Relaxed surfaces of B3SiNa2 (R-3m)

Miller indices refer to the conventional cell with roughly a = 5.0 Å, c = 23.1 Å. A slab's termination, or an adsorbate's site, needn't be the most stable one. Unless it was free, the lattice is the bulk crystal's, which may come from another functional.

A (0001) slab (12 B, 8 Na and 4 Si atoms), relaxed in r2SCAN+rVV10:
24
Lattice="5.0094 0 0 -2.5047 4.3382 0 0 0 29.3098" pbc="T T F"
Na 0 0 7.399
Si 2.505 1.446 8.948
Na 0 2.892 9.262
B 0.879 0.507 9.9
B 4.131 0.507 9.9
B 2.505 3.324 9.9
B 0 1.014 11.336
B -1.626 3.831 11.336
B 1.626 3.831 11.336
Na 2.505 1.446 11.98
Si 0 2.892 12.286
Na 0 0 13.856
Na 0 2.892 15.454
Si 0 0 17.024
Na 2.505 1.446 17.33
B 0 1.878 17.974
B -0.879 3.399 17.974
B 0.879 3.399 17.974
B -0.879 2.385 19.41
B 0.879 2.385 19.41
B 0 3.907 19.41
Na 0 0 20.048
Si 2.505 1.446 20.362
Na 0 2.892 21.911
